Relaxed crystal structures

HgAl2GeSb4 (I-42m), relaxed in r2SCAN:
{"group": "I-42m", "cell": {"a": 6.278, "c": 12.324}, "sites": [["Al", "4d", 0, 0.5, 0.25], ["Hg", "2a", 0, 0, 0], ["Ge", "2b", 0, 0, 0.5], ["Sb", "8i", 0.2403, 0.2403, 0.3718]]}

CaAg2GeTe4 (I-42m), relaxed in r2SCAN:
{"group": "I-42m", "cell": {"a": 6.796, "c": 11.735}, "sites": [["Ag", "4d", 0, 0.5, 0.25], ["Ca", "2a", 0, 0, 0], ["Ge", "2b", 0, 0, 0.5], ["Te", "8i", 0.2183, 0.2183, 0.3686]]}

HgAl2GeAs4 (I-42m), relaxed in r2SCAN:
{"group": "I-42m", "cell": {"a": 5.822, "c": 11.314}, "sites": [["Al", "4d", 0, 0.5, 0.25], ["Hg", "2a", 0, 0, 0], ["Ge", "2b", 0, 0, 0.5], ["As", "8i", 0.2352, 0.2352, 0.3699]]}

MgAu2GeTe4 (I-42m), relaxed in r2SCAN:
{"group": "I-42m", "cell": {"a": 6.357, "c": 12.422}, "sites": [["Au", "4d", 0, 0.5, 0.25], ["Mg", "2a", 0, 0, 0], ["Ge", "2b", 0, 0, 0.5], ["Te", "8i", 0.2367, 0.2367, 0.3736]]}

Li2HgGeTe4 (I-42m), relaxed in r2SCAN:
{"group": "I-42m", "cell": {"a": 6.286, "c": 12.63}, "sites": [["Li", "4d", 0, 0.5, 0.25], ["Hg", "2a", 0, 0, 0], ["Ge", "2b", 0, 0, 0.5], ["Te", "8i", 0.2312, 0.2312, 0.3736]]}
